Relaxed structures from a DFT study of an O vacancy near the interface of amorphous Al2O3 on amorphous SiO2

They can include metastable forms and reference structures, such as a clean host or a free molecule. Learned potentials proposed many of the starting structures, and made any amorphous part.

A periodic cell (Al52O147Si35), relaxed in r2SCAN:
234
Lattice="11 0 0 0 11 0 0 0 24.3453" pbc="T T T"
Al 2.394 8.38 0.031
Al 5.333 0.971 0.1
Al 2.506 2.92 0.112
O 2.872 6.331 0.165
Si 7.135 7.417 0.231
O 4.199 8.67 0.273
O 1.063 1.95 0.362
Si 8.905 5.147 0.395
O 4.073 2.155 0.489
Al 6.003 4.816 0.557
O 2.408 10.265 0.596
Al 0.919 0.204 0.744
Al 10.522 2.798 0.829
O 7.653 4.341 1.116
O 9.431 1.539 1.158
O 6.07 6.541 1.154
Al 9.848 7.761 1.225
O 8.092 8.303 1.243
O 9.554 6.032 1.629
Al 3.869 9.947 1.596
O 5.139 0.164 1.708
O 2.641 3.724 1.741
O 1.874 7.972 1.683
Al 2.386 6.282 1.909
O 5.436 4.109 2.051
Al 4.17 2.949 2.157
O 10.917 3.537 2.384
Al 8.5 1.263 2.548
O 0.631 10.846 2.488
O 10.518 8.522 2.596
Al 7.398 9.088 2.814
O 7.49 10.83 2.768
O 1.186 5.53 2.947
Al 5.427 6.769 2.893
O 5.774 8.469 2.902
Al 1.267 9.169 2.864
Al 7.127 4.103 2.978
Al 10.316 5.139 2.982
O 7.075 2.265 3.08
Al 5.917 0.851 3.236
Al 1.516 3.677 3.177
O 3.685 6.419 3.163
O 3.078 9.835 3.164
O 4.409 1.982 3.604
O 8.753 4.377 3.671
Al 0.318 0.859 3.899
O 9.598 1.35 3.946
O 1.651 1.988 3.872
O 6.361 5.611 3.91
O 8.367 8.37 4.071
O 10.158 6.257 4.32
Al 10.188 7.987 4.323
O 2.763 4.059 4.416
O 0.975 8.535 4.506
Al 3.857 10.261 4.675
O 5.539 10.82 4.66
Al 3.012 5.748 4.766
Al 3.151 2.326 4.971
Al 9.119 5.178 5.335
Al 9.405 2.361 5.392
O 10.866 3.312 5.398
O 0.237 10.884 5.436
O 2.984 0.517 5.58
O 3.546 8.783 5.613
Al 6.208 5.93 5.744
O 4.391 5.705 5.809
Al 7.873 8.206 5.787
O 8.361 3.632 6.04
O 7.991 6.378 6.003
Al 1.858 8.31 5.969
O 1.973 6.57 6.129
O 6.09 7.722 6.138
O 7.96 10.03 6.093
Al 6.487 0.019 6.212
O 9.824 8.34 6.17
Al 9.683 10.413 6.426
Al 1.584 0.139 6.57
O 6.538 1.658 6.599
O 9.487 1.221 6.722
O 3.514 2.948 6.67
O 10.277 5.465 6.727
Al 4.713 8.502 6.89
Al 10.975 3.916 7.015
O 6.086 4.585 7.007
Al 7.1 3.158 7.142
O 5.581 9.981 7.246
Al 4.322 4.541 7.253
O 1.67 9.504 7.341
Al 9.79 6.898 7.611
O 1.257 1.442 7.689
O 1.54 4.223 7.677
Al 1.818 5.937 7.862
Al 2.508 2.792 8.239
O 10.105 10.466 8.173
Al 10.496 1.298 8.321
O 3.531 5.868 8.329
O 10.118 3.095 8.362
O 0.428 6.962 8.464
O 8.734 8.11 8.509
O 3.975 8.74 8.52
O 8.699 5.69 8.766
O 7.354 3.288 8.946
O 4.24 3.605 8.959
Al 2.406 9.38 9.006
Al 5.686 9.604 8.991
Al 8.91 9.704 9.213
Al 8.977 4.035 9.337
O 7.301 10.393 9.302
Al 7.728 6.995 9.427
O 6.202 7.918 9.627
O 5.031 0.113 9.704
Al 5.82 3.645 9.818
O 1.907 2.719 9.928
O 2.407 10.855 9.96
Al 3.7 5.326 10.119
O 10.813 1.016 10.167
O 1.722 5.455 10.156
Al 0.636 6.881 10.251
O 1.863 8.209 10.298
O 5.603 5.285 10.385
Al 6.648 0.643 10.499
Al 1.56 1.232 10.807
O 9.485 9.852 10.831
O 8.276 1.219 10.917
O 9.804 4.148 10.878
O 5.894 2.393 11.084
O 3.977 6.861 11.104
Al 4.006 10.825 11.102
Si 9.631 0.4 11.197
O 7.754 6.754 11.164
Al 5.829 6.966 11.225
O 10.29 7.257 11.229
Al 1.487 3.954 11.26
Si 2.909 7.978 11.605
O 3.306 4.146 11.656
O 3.672 9.316 11.861
O 5.796 10.908 11.93
O 3.063 0.972 12.065
O 0.921 2.358 12.183
O 7.588 3.964 12.171
Si 9.019 7.061 12.193
Si 9.168 4.269 12.367
Si 6.432 2.951 12.57
O 0.902 4.944 12.61
O 10.178 0.596 12.707
O 1.975 7.376 12.757
O 5.956 7.747 12.8
O 9.244 5.715 13.057
Si 3.707 4.03 13.25
Si 10.767 1.991 13.304
O 5.313 3.866 13.299
O 8.513 8.173 13.255
O 9.695 3.164 13.386
Si 6.085 0.24 13.489
O 6.858 1.684 13.488
Si 1.652 5.981 13.56
Si 3.231 1.116 13.698
Si 6.991 8.383 13.852
O 3.107 2.704 13.986
O 3.097 5.325 14.011
O 6.868 10.006 14.123
O 4.648 0.514 14.175
O 2.133 0.231 14.47
O 0.142 1.753 14.847
O 0.731 6.408 14.793
O 6.772 7.742 15.332
Si 1.055 0.663 15.602
O 0.238 10.4 16.141
Si 0.059 6.536 16.234
O 10.378 7.997 16.433
O 9.922 5.404 16.485
O 1.805 1.362 16.826
Si 6.848 7.856 16.943
Si 10.701 9.354 17.249
O 1.227 6.355 17.331
O 7.126 9.443 17.312
O 7.893 6.734 17.449
O 8.193 1.205 17.615
O 1.779 3.813 17.659
Si 8.902 5.525 17.747
O 5.527 7.316 17.712
O 8.236 4.03 17.963
O 3.283 8.389 18.035
Si 1.89 2.284 18.126
O 9.469 9.985 18.062
Si 7.993 10.609 18.086
Si 1.9 5.282 18.314
O 0.742 9.008 18.415
O 3.453 5.732 18.461
Si 8.038 2.538 18.599
Si 4.218 7.177 18.626
O 3.325 2.047 18.843
O 9.751 6.104 19.01
Si 2.202 9.058 19.032
O 0.765 1.829 19.226
O 6.542 2.306 19.221
O 2.571 10.589 19.285
O 7.301 10.785 19.556
O 1.093 5.213 19.728
Si 3.337 0.841 19.926
O 9.061 2.435 19.878
Si 6.344 0.969 20.142
O 4.838 0.419 20.199
Si 10.662 5.744 20.299
O 2.298 8.194 20.404
Si 0.82 1.464 20.823
Si 3.693 7.503 20.933
O 9.694 4.72 21.085
O 2.412 1.312 21.2
O 0.014 0.144 21.27
Si 9.568 3.15 21.256
O 10.998 6.832 21.406
O 0.065 2.639 21.633
O 6.627 1.349 21.656
O 3.401 6.206 21.869
O 4.444 8.581 21.906
O 9.95 9.004 22.092
O 8.537 2.862 22.464
Si 10.141 10.542 22.515
Si 0.025 7.898 22.603
O 8.704 0.253 22.696
Si 7.714 1.514 22.825
O 1.533 8.376 22.915
O 2.507 4.069 23.207
Si 3.439 5.373 23.255
Si 5.069 9.129 23.268
O 5.097 10.706 23.315
O 6.5 8.383 23.492
O 4.971 4.919 23.568
O 8.013 6.23 23.863
O 10.861 10.541 23.942
O 10.488 7.396 24.044
O 6.872 1.694 24.187
O 10.025 4.174 24.207

A periodic cell (Al52O147Si35, charge +2), relaxed in r2SCAN:
234
Lattice="11 0 0 0 11 0 0 0 24.3453" pbc="T T T"
Al 5.283 0.917 0.202
Al 2.503 2.89 0.221
O 2.767 6.269 0.194
Si 7.162 7.387 0.178
Al 2.394 8.285 0.202
O 4.228 8.491 0.327
O 1.099 1.879 0.442
Si 8.927 5.099 0.382
O 4.058 2.142 0.62
Al 5.978 4.773 0.555
O 2.477 10.061 0.694
Al 1.058 0.118 0.791
Al 10.538 2.744 0.849
O 9.401 1.517 1.127
O 7.645 4.333 1.072
O 6.117 6.506 1.113
O 8.088 8.302 1.198
Al 9.85 7.753 1.269
O 9.625 6.004 1.579
O 5.137 0.096 1.778
O 2.62 3.821 1.79
O 1.842 7.819 1.797
Al 4.121 9.648 1.811
Al 2.357 6.103 1.98
O 5.43 4.127 2.073
Al 4.136 3.004 2.273
O 10.929 3.534 2.37
Al 8.499 1.259 2.544
O 0.687 10.798 2.506
O 10.49 8.553 2.62
O 5.64 8.523 2.694
Al 5.414 6.742 2.847
Al 7.346 9.105 2.773
O 7.488 10.831 2.768
Al 1.302 9.114 2.917
Al 7.123 4.102 2.985
Al 10.309 5.12 3.007
O 7.074 2.265 3.074
O 1.177 5.481 3.13
O 3.7 6.358 3.155
O 3.098 9.733 3.244
Al 5.912 0.853 3.274
Al 1.458 3.635 3.31
O 4.435 1.977 3.656
O 8.75 4.354 3.651
Al 0.337 0.808 3.907
O 9.632 1.351 3.913
O 1.67 1.94 3.893
O 6.385 5.657 3.884
O 8.259 8.355 4.04
O 10.064 6.292 4.275
Al 10.147 8.011 4.333
O 2.819 4.003 4.427
O 0.949 8.503 4.544
Al 3.849 10.232 4.749
O 5.536 10.777 4.667
Al 2.994 5.714 4.782
Al 3.183 2.289 5.023
Al 9.433 2.398 5.34
O 10.899 3.376 5.316
Al 9.087 5.212 5.333
O 0.244 10.865 5.442
O 2.989 0.501 5.623
Al 6.196 5.946 5.742
O 3.53 8.759 5.677
O 4.397 5.677 5.79
Al 7.844 8.226 5.786
O 8.384 3.648 6.021
O 7.966 6.398 6.012
Al 1.839 8.282 6.006
O 1.977 6.54 6.129
O 6.061 7.739 6.116
O 9.783 8.361 6.141
O 7.955 10.055 6.077
Al 6.482 0.026 6.222
Al 9.67 10.45 6.416
Al 1.574 0.121 6.599
O 6.541 1.675 6.557
O 9.517 1.267 6.676
O 3.546 2.93 6.699
O 10.283 5.496 6.683
Al 4.709 8.493 6.943
Al 10.992 3.951 6.967
O 6.106 4.59 6.995
Al 7.121 3.162 7.125
Al 4.346 4.539 7.256
O 5.583 9.984 7.257
O 1.654 9.493 7.372
O 1.56 4.224 7.644
Al 9.8 6.912 7.601
O 1.261 1.454 7.683
Al 1.853 5.929 7.871
Al 2.515 2.795 8.236
O 10.09 10.513 8.157
Al 10.501 1.336 8.305
O 10.137 3.135 8.325
O 3.574 5.898 8.309
O 0.458 6.975 8.426
O 8.752 8.136 8.493
O 3.982 8.772 8.566
O 8.716 5.71 8.73
O 7.372 3.296 8.931
O 4.256 3.642 8.975
Al 2.407 9.397 9.029
Al 5.694 9.639 9.006
Al 8.92 9.729 9.209
Al 8.992 4.059 9.313
O 7.309 10.418 9.311
Al 7.735 7.012 9.385
O 6.213 7.935 9.6
O 5.043 0.157 9.71
Al 5.847 3.666 9.814
O 1.929 2.736 9.924
O 2.41 10.876 9.974
Al 3.74 5.344 10.101
O 1.762 5.463 10.104
O 10.82 1.064 10.155
Al 0.677 6.889 10.201
O 1.884 8.216 10.316
O 5.634 5.31 10.376
Al 6.661 0.678 10.502
Al 1.563 1.256 10.804
O 9.517 9.892 10.816
O 8.284 1.256 10.919
O 9.786 4.175 10.867
O 5.914 2.436 11.1
O 7.782 6.768 11.12
O 4 6.871 11.12
O 10.327 7.272 11.148
Al 4.014 10.852 11.1
Si 9.643 0.44 11.184
Al 1.515 3.978 11.237
Al 5.858 6.988 11.198
Si 2.936 7.997 11.616
O 3.314 4.177 11.673
O 3.699 9.337 11.863
O 5.813 10.94 11.935
O 3.076 0.994 12.075
Si 9.065 7.1 12.109
O 0.94 2.401 12.178
O 7.59 4.022 12.222
Si 9.173 4.322 12.363
Si 6.438 2.996 12.588
O 0.906 5.005 12.554
O 10.185 0.648 12.698
O 2.022 7.418 12.805
O 6.023 7.8 12.763
O 9.269 5.787 13.029
O 8.612 8.297 13.097
Si 10.775 2.042 13.285
O 5.31 3.9 13.326
Si 3.704 4.044 13.263
O 9.731 3.237 13.395
Si 6.105 0.279 13.487
O 6.863 1.726 13.506
Si 1.647 6.005 13.537
Si 3.255 1.129 13.701
Si 7.116 8.461 13.727
O 3.117 2.713 14.008
O 3.064 5.324 14.051
O 6.909 10.044 14.118
O 4.668 0.521 14.191
O 2.159 0.239 14.485
O 0.155 1.785 14.834
O 0.689 6.401 14.775
O 7.109 7.726 15.193
Si 1.053 0.682 15.571
O 0.237 10.406 16.108
Si 10.979 6.546 16.184
O 10.325 8.01 16.425
O 9.831 5.447 16.512
O 1.77 1.349 16.844
Si 6.947 7.879 16.76
O 5.398 7.324 17.107
Si 10.668 9.383 17.203
O 1.181 6.364 17.287
O 7.091 9.431 17.256
O 8.144 1.221 17.625
O 7.758 6.735 17.561
O 1.837 3.817 17.677
Si 4 7.186 17.729
Si 8.828 5.54 17.788
O 3.232 8.545 17.843
O 8.179 4.046 18.017
O 9.434 9.998 18.019
Si 7.954 10.614 18.045
Si 1.897 2.269 18.128
Si 1.817 5.289 18.286
O 3.406 5.862 18.342
O 0.718 9.026 18.385
Si 8.006 2.536 18.635
O 3.331 1.995 18.835
O 9.711 6.122 19.038
Si 2.171 9.081 18.986
O 0.772 1.874 19.245
O 6.538 2.281 19.311
O 2.585 10.537 19.409
O 7.248 10.722 19.506
O 1.07 5.244 19.716
O 9.065 2.438 19.884
Si 3.343 0.849 19.976
Si 6.353 0.907 20.18
O 2.366 8.017 20.198
O 4.829 0.41 20.264
Si 10.621 5.728 20.312
Si 0.813 1.497 20.837
O 9.679 4.713 21.115
O 0.033 0.142 21.233
O 2.403 1.347 21.219
Si 9.524 3.134 21.288
O 0.029 6.802 21.444
O 6.708 1.147 21.698
O 0.022 2.627 21.672
Si 2.901 7.717 21.672
O 3.187 6.17 21.948
O 4.207 8.585 22.023
O 10.02 9.022 22.082
O 8.46 2.85 22.463
Si 10.225 10.574 22.536
Si 0.01 7.887 22.611
O 8.816 0.275 22.831
O 1.724 8.229 22.777
Si 7.722 1.466 22.896
O 2.477 3.968 23.251
Si 3.363 5.291 23.321
Si 5.026 9.071 23.339
O 6.464 8.302 23.413
O 5.064 10.64 23.407
O 4.917 4.919 23.578
O 8.14 6.261 23.833
O 0.087 10.488 23.872
O 10.734 7.56 24.139
O 6.815 1.651 24.211
O 10.038 4.114 24.191

A periodic cell (Al52O147Si35, charge +1, net moment 1 μB), relaxed in r2SCAN:
234
Lattice="11 0 0 0 11 0 0 0 24.3453" pbc="T T T"
Al 5.311 0.924 0.183
Al 2.513 2.885 0.2
O 2.769 6.282 0.199
Si 7.171 7.394 0.18
Al 2.387 8.298 0.166
O 4.222 8.512 0.322
O 1.101 1.887 0.437
Si 8.935 5.107 0.381
O 4.075 2.141 0.588
Al 5.984 4.781 0.551
O 2.473 10.091 0.678
Al 1.038 0.129 0.778
Al 10.544 2.749 0.848
O 9.42 1.513 1.141
O 7.652 4.34 1.071
O 6.128 6.511 1.119
O 8.104 8.309 1.195
Al 9.869 7.76 1.251
O 9.628 6.016 1.58
O 5.136 0.112 1.771
O 2.634 3.782 1.788
O 1.863 7.862 1.788
Al 4.07 9.699 1.767
Al 2.365 6.155 1.976
O 5.438 4.122 2.066
Al 4.157 2.981 2.241
O 10.93 3.53 2.379
Al 8.5 1.26 2.545
O 0.678 10.809 2.502
O 10.499 8.546 2.62
O 5.659 8.522 2.71
Al 5.417 6.755 2.85
Al 7.355 9.101 2.771
O 7.489 10.831 2.771
Al 1.298 9.13 2.918
Al 7.124 4.105 2.979
Al 10.314 5.124 3
O 7.075 2.266 3.075
O 1.18 5.491 3.087
O 3.7 6.371 3.165
O 3.094 9.76 3.235
Al 5.913 0.851 3.271
Al 1.482 3.642 3.271
O 8.748 4.37 3.644
O 4.431 1.982 3.652
Al 0.331 0.821 3.906
O 9.621 1.35 3.925
O 1.664 1.952 3.896
O 6.376 5.652 3.885
O 8.274 8.351 4.039
O 10.09 6.281 4.289
Al 10.153 8.002 4.333
O 2.797 4.019 4.438
O 0.955 8.505 4.544
Al 3.849 10.238 4.742
O 5.535 10.785 4.67
Al 2.993 5.723 4.793
Al 3.172 2.3 5.017
O 10.879 3.362 5.343
Al 9.094 5.199 5.333
Al 9.422 2.382 5.361
O 0.24 10.869 5.441
O 2.985 0.505 5.62
Al 6.195 5.94 5.741
O 3.53 8.761 5.668
O 4.393 5.687 5.802
Al 7.847 8.218 5.783
O 8.363 3.639 6.012
O 7.968 6.39 6.003
Al 1.84 8.283 6.01
O 6.064 7.734 6.116
O 9.784 8.358 6.144
O 7.952 10.047 6.077
Al 6.48 0.02 6.227
O 1.972 6.544 6.151
Al 9.669 10.435 6.421
Al 1.572 0.123 6.597
O 6.535 1.667 6.572
O 9.503 1.25 6.692
O 3.537 2.933 6.696
O 10.27 5.485 6.701
Al 4.707 8.488 6.936
Al 10.987 3.943 6.984
O 6.098 4.587 6.996
Al 7.11 3.159 7.13
Al 4.337 4.54 7.264
O 5.58 9.976 7.257
O 1.652 9.494 7.37
Al 9.787 6.901 7.618
O 1.254 1.452 7.684
O 1.554 4.222 7.655
Al 1.839 5.927 7.908
Al 2.512 2.793 8.242
O 10.09 10.496 8.162
Al 10.497 1.324 8.315
O 10.124 3.124 8.332
O 3.567 5.889 8.324
O 0.435 6.973 8.448
O 8.735 8.128 8.498
O 3.973 8.76 8.556
O 8.703 5.705 8.748
O 7.363 3.297 8.934
O 4.252 3.627 8.971
Al 2.402 9.391 9.033
Al 5.686 9.628 9.008
Al 8.911 9.721 9.213
Al 8.984 4.051 9.325
O 7.302 10.413 9.306
Al 7.725 7.009 9.409
O 6.202 7.933 9.617
O 5.035 0.146 9.704
Al 5.837 3.664 9.818
O 1.913 2.735 9.924
O 2.404 10.874 9.967
Al 3.728 5.342 10.12
O 1.742 5.467 10.098
O 10.817 1.051 10.157
Al 0.652 6.892 10.232
O 1.871 8.214 10.319
O 5.621 5.307 10.382
Al 6.653 0.672 10.501
Al 1.562 1.254 10.812
O 9.503 9.882 10.821
O 8.281 1.248 10.908
O 9.797 4.167 10.869
O 5.904 2.424 11.091
O 7.764 6.766 11.142
O 3.985 6.87 11.129
Al 4.012 10.849 11.103
Si 9.636 0.431 11.188
Al 1.494 3.978 11.244
Al 5.844 6.987 11.226
O 10.299 7.275 11.176
Si 2.92 7.994 11.629
O 3.302 4.174 11.657
O 3.687 9.335 11.859
O 5.804 10.936 11.93
O 3.071 0.997 12.063
Si 9.04 7.091 12.149
O 0.93 2.394 12.183
O 7.591 3.999 12.19
Si 9.172 4.303 12.364
Si 6.432 2.988 12.579
O 0.893 5.011 12.554
O 10.182 0.634 12.698
O 1.992 7.417 12.802
O 6 7.788 12.789
O 9.254 5.761 13.038
O 8.574 8.257 13.162
Si 10.772 2.024 13.3
O 5.306 3.904 13.3
Si 3.697 4.05 13.253
O 9.717 3.212 13.392
Si 6.096 0.271 13.488
O 6.855 1.72 13.495
Si 1.626 6.007 13.56
Si 3.244 1.131 13.694
Si 7.072 8.435 13.798
O 3.115 2.716 13.989
O 3.056 5.325 14.024
O 6.899 10.043 14.113
O 4.657 0.525 14.178
O 2.141 0.241 14.455
O 0.147 1.767 14.843
O 0.667 6.392 14.79
O 6.995 7.75 15.267
Si 1.069 0.677 15.586
O 0.277 10.407 16.144
Si 10.955 6.553 16.21
O 10.336 8.037 16.433
O 9.77 5.478 16.488
O 1.826 1.38 16.808
Si 6.866 7.933 16.861
Si 10.683 9.391 17.246
O 7.121 9.519 17.239
O 1.092 6.326 17.337
Si 3.858 7.099 17.253
O 5.412 7.479 17.396
O 8.137 1.278 17.619
O 7.796 6.821 17.594
O 1.828 3.819 17.696
O 3.109 8.495 17.658
Si 8.805 5.586 17.794
O 8.144 4.091 18.018
O 9.456 10.068 18.025
Si 7.972 10.667 18.045
Si 1.915 2.277 18.12
Si 1.872 5.309 18.303
O 3.384 5.92 18.337
O 0.683 9.04 18.46
Si 7.99 2.585 18.632
O 3.337 1.989 18.843
Si 2.22 9.021 18.874
O 9.717 6.097 19.056
O 0.774 1.816 19.205
O 6.53 2.319 19.322
O 2.654 10.488 19.309
O 7.292 10.781 19.526
O 1.096 5.22 19.739
Si 3.35 0.791 19.93
O 9.064 2.478 19.874
Si 6.356 0.939 20.18
O 2.391 8.027 20.162
O 4.844 0.416 20.274
Si 10.655 5.712 20.306
Si 0.809 1.442 20.794
O 10.982 0.118 21.213
O 2.389 1.246 21.185
O 9.724 4.714 21.158
Si 9.561 3.135 21.278
O 0.05 6.8 21.442
O 0.055 2.596 21.636
Si 2.923 7.727 21.614
O 6.695 1.203 21.706
O 3.197 6.186 21.954
O 4.221 8.591 22.017
O 10 8.996 22.112
O 8.523 2.828 22.478
Si 10.199 10.557 22.525
Si 0.036 7.883 22.598
O 1.744 8.246 22.748
O 8.781 0.237 22.839
Si 7.734 1.47 22.889
O 2.475 3.985 23.254
Si 3.362 5.308 23.313
Si 5.032 9.072 23.326
O 6.468 8.303 23.419
O 5.089 10.64 23.408
O 4.914 4.928 23.587
O 8.152 6.271 23.836
O 0.072 10.499 23.863
O 10.79 7.565 24.145
O 6.844 1.662 24.221
O 10.052 4.125 24.204

A periodic cell (Al52O147Si35), relaxed in r2SCAN:
234
Lattice="11 0 0 0 11 0 0 0 24.3453" pbc="T T T"
Al 5.372 0.984 0.126
Al 2.185 8.343 0.108
Al 2.499 2.883 0.151
O 2.713 6.359 0.204
Si 7.146 7.478 0.222
O 4.053 8.703 0.285
O 1.038 1.943 0.35
Si 8.892 5.184 0.378
O 4.109 2.183 0.495
Al 5.94 4.867 0.577
O 2.192 10.21 0.585
Al 0.713 0.226 0.74
Al 10.514 2.815 0.804
O 7.616 4.408 1.058
O 9.532 1.458 1.174
O 6.112 6.578 1.155
Al 9.91 7.819 1.22
O 8.144 8.368 1.198
O 9.635 6.086 1.549
Al 3.724 10.01 1.558
O 5.075 0.157 1.71
O 2.627 3.694 1.767
O 1.925 7.999 1.827
Al 2.384 6.31 1.997
O 5.418 4.147 2.066
Al 4.168 2.965 2.183
O 10.908 3.56 2.356
Al 8.501 1.274 2.533
O 0.561 10.879 2.508
O 10.525 8.555 2.617
O 7.474 10.852 2.739
Al 7.416 9.112 2.818
Al 5.441 6.783 2.926
O 5.815 8.465 2.918
Al 1.254 9.229 2.924
O 7.064 2.285 3.021
Al 7.107 4.127 2.988
Al 10.318 5.168 2.963
O 1.178 5.527 2.976
Al 5.9 0.852 3.227
Al 1.497 3.68 3.202
O 3.705 6.411 3.203
O 3.033 9.937 3.173
O 4.411 1.997 3.62
O 8.744 4.43 3.609
Al 0.286 0.893 3.924
O 1.633 2.002 3.899
O 6.358 5.611 3.925
O 9.566 1.387 3.953
O 8.38 8.403 4.074
O 10.149 6.284 4.299
O 2.757 4.07 4.43
Al 10.188 8.011 4.354
O 0.967 8.56 4.549
Al 3.847 10.293 4.687
O 5.536 10.833 4.658
Al 3.014 5.75 4.825
Al 3.148 2.342 4.998
Al 9.119 5.202 5.323
Al 9.385 2.384 5.411
O 10.831 3.366 5.381
O 0.221 10.914 5.448
O 2.978 0.54 5.601
O 3.544 8.803 5.609
O 4.402 5.714 5.837
Al 6.212 5.947 5.769
Al 7.871 8.228 5.794
O 8.322 3.662 5.992
O 7.985 6.4 5.979
Al 1.862 8.319 6.005
O 6.087 7.743 6.145
O 7.955 10.058 6.085
Al 6.482 0.042 6.217
O 1.985 6.583 6.177
O 9.809 8.361 6.184
Al 9.67 10.441 6.445
Al 1.574 0.155 6.588
O 6.541 1.686 6.574
O 9.475 1.253 6.736
O 3.524 2.968 6.678
O 10.26 5.498 6.723
Al 4.71 8.527 6.896
Al 10.981 3.958 7.009
O 6.099 4.612 7.031
Al 7.1 3.179 7.147
Al 4.337 4.556 7.291
O 5.58 10.004 7.252
O 1.666 9.523 7.356
Al 9.785 6.918 7.641
O 1.247 1.476 7.683
O 1.55 4.246 7.663
Al 1.832 5.948 7.955
Al 2.513 2.814 8.246
O 10.102 10.497 8.182
Al 10.495 1.335 8.337
O 10.111 3.138 8.348
O 3.56 5.88 8.363
O 0.419 6.991 8.484
O 8.722 8.138 8.52
O 3.967 8.756 8.518
O 8.682 5.721 8.766
O 7.356 3.307 8.947
O 4.258 3.601 8.96
Al 2.405 9.396 9.029
Al 5.69 9.625 9.004
Al 8.915 9.731 9.233
Al 8.97 4.067 9.342
O 7.305 10.418 9.307
Al 7.713 7.025 9.445
O 5.034 0.134 9.704
O 6.189 7.948 9.656
Al 5.825 3.664 9.836
O 1.894 2.758 9.918
O 2.402 10.884 9.95
O 1.722 5.49 10.112
O 10.816 1.058 10.169
Al 3.715 5.358 10.162
Al 0.632 6.915 10.279
O 1.869 8.228 10.325
O 5.602 5.307 10.406
Al 6.651 0.666 10.514
Al 1.569 1.271 10.809
O 9.504 9.89 10.84
O 8.28 1.247 10.917
O 9.784 4.181 10.88
O 5.897 2.408 11.092
Al 4.013 10.849 11.102
Si 9.639 0.439 11.208
O 7.745 6.779 11.177
O 3.975 6.886 11.159
O 10.268 7.294 11.217
Al 1.472 3.998 11.259
Al 5.835 6.993 11.284
O 3.287 4.174 11.647
Si 2.901 8.006 11.656
O 3.667 9.35 11.874
O 5.799 10.92 11.934
O 3.075 1.024 12.025
O 0.921 2.412 12.177
O 7.577 3.981 12.188
Si 9.013 7.101 12.203
Si 9.154 4.305 12.376
Si 6.417 2.97 12.588
O 0.862 5.035 12.564
O 10.19 0.646 12.712
O 1.947 7.424 12.801
O 5.987 7.751 12.866
O 9.226 5.753 13.061
O 8.537 8.238 13.239
Si 10.778 2.042 13.31
O 5.287 3.889 13.288
Si 3.68 4.046 13.254
O 9.699 3.207 13.392
Si 6.067 0.248 13.503
O 6.83 1.7 13.502
Si 1.604 6.016 13.594
Si 3.211 1.124 13.667
Si 7.034 8.403 13.909
O 3.091 2.706 13.972
O 3.034 5.32 13.988
O 6.855 10.027 14.148
O 4.614 0.51 14.16
O 2.066 0.215 14.339
O 0.173 1.817 14.847
O 0.677 6.397 14.845
O 6.97 7.776 15.396
Si 1.074 0.672 15.543
O 0.193 10.487 16.141
Si 0.018 6.546 16.306
O 9.747 5.553 16.513
O 10.497 8.059 16.583
O 1.987 1.334 16.679
Si 4.008 6.753 17.006
Si 6.815 7.937 17.016
O 2.955 8.093 17.346
Si 10.782 9.461 17.33
O 1.066 6.152 17.44
O 7.188 9.525 17.353
O 8.215 1.243 17.638
O 5.383 7.583 17.622
O 7.807 6.828 17.706
O 1.766 3.678 17.797
Si 8.822 5.595 17.846
O 8.206 4.069 18.006
Si 1.929 2.122 18.07
Si 8.044 10.655 18.145
O 9.534 10.043 18.169
Si 1.95 5.189 18.377
O 3.437 5.764 18.413
O 0.916 9.316 18.465
Si 8.04 2.572 18.61
Si 2.46 8.863 18.619
O 3.302 1.844 18.881
O 3.323 10.196 18.901
O 0.74 1.431 18.982
O 6.545 2.346 19.236
O 9.723 5.988 19.168
O 7.349 10.86 19.627
Si 3.447 0.515 19.788
O 1.149 5.12 19.823
O 9.088 2.426 19.876
O 2.477 8.017 20.05
Si 6.386 1.046 20.203
O 4.895 0.521 20.434
Si 10.71 5.573 20.372
Si 0.753 1.08 20.57
O 2.257 0.564 20.932
O 10.64 0.025 21.102
Si 9.78 2.94 21.248
O 9.848 4.532 21.263
O 0.323 2.431 21.359
O 0.074 6.656 21.544
Si 2.97 7.766 21.515
O 6.754 1.545 21.682
O 3.202 6.244 21.961
O 4.247 8.64 21.972
O 9.929 8.827 22.129
Si 9.964 10.422 22.447
O 8.995 2.414 22.574
Si 0.098 7.843 22.571
O 1.756 8.316 22.619
O 8.45 10.884 22.763
Si 7.795 1.365 22.874
O 2.445 4.048 23.264
Si 3.323 5.378 23.321
Si 4.966 9.155 23.313
O 5.071 10.729 23.347
O 6.39 8.381 23.505
O 4.871 5.003 23.623
O 8.141 6.374 23.847
O 10.832 10.562 23.78
O 6.954 1.634 24.234
O 9.986 4.19 24.195
O 0.04 7.709 24.206
